Relaxed crystal structures

SrAg2Sn2 (I4/mmm), relaxed in PBE:
{"group": "I4/mmm", "cell": {"a": 4.753, "c": 11.672}, "sites": [["Sr", "2a", 0, 0, 0], ["Ag", "4d", 0, 0.5, 0.25], ["Sn", "4e", 0, 0, 0.3778]]}

Cs3AgSn4 (Pmmn), relaxed in PBE:
{"group": "Pmmn", "origin": 2, "cell": {"a": 7.586, "b": 14.069, "c": 6.826}, "sites": [["Cs", "2b", 0.25, 0.75, 0.4446], ["Cs", "4e", 0.25, 0.5086, 0.8328], ["Ag", "2a", 0.25, 0.25, 0.689], ["Sn", "4f", 0.4566, 0.25, 0.0445], ["Sn", "4e", 0.25, 0.3607, 0.3335]]}

Cs3AgSn4 (Ama2), relaxed in PBE:
{"group": "Ama2", "cell": {"a": 8.518, "b": 17.715, "c": 10.085}, "sites": [["Ag", "4a", 0, 0, 0], ["Sn", "4b", 0.25, 0.0821, 0.1211], ["Sn", "4b", 0.25, 0.2446, 0.0592], ["Sn", "8c", 0.076, 0.1439, 0.8735], ["Cs", "4b", 0.25, 0.9555, 0.6929], ["Cs", "4b", 0.25, 0.8612, 0.2097], ["Cs", "4b", 0.25, 0.1953, 0.4507]]}

Rb3AgSn4 (Pmmn), relaxed in PBE:
{"group": "Pmmn", "origin": 2, "cell": {"a": 7.263, "b": 13.427, "c": 6.786}, "sites": [["Rb", "2b", 0.25, 0.75, 0.4416], ["Rb", "4e", 0.25, 0.5068, 0.8304], ["Ag", "2a", 0.25, 0.25, 0.6885], ["Sn", "4f", 0.4677, 0.25, 0.0438], ["Sn", "4e", 0.25, 0.3663, 0.3327]]}

Cs7Ag3Sn4 (P-43m), relaxed in PBE:
{"group": "P-43m", "cell": {"a": 9.354}, "sites": [["Cs", "4e", 0.2747, 0.2747, 0.2747], ["Cs", "3d", 0.5, 0, 0], ["Ag", "3c", 0, 0.5, 0.5], ["Sn", "4e", 0.8869, 0.8869, 0.8869]]}

Cs5AgSn4 (I-4m2), relaxed in PBE:
{"group": "I-4m2", "cell": {"a": 7.379, "c": 23.633}, "sites": [["Cs", "2b", 0, 0, 0.5], ["Cs", "4e", 0, 0, 0.1963], ["Cs", "4f", 0, 0.5, 0.9106], ["Ag", "2d", 0, 0.5, 0.75], ["Sn", "8i", 0.2076, 0, 0.956]]}
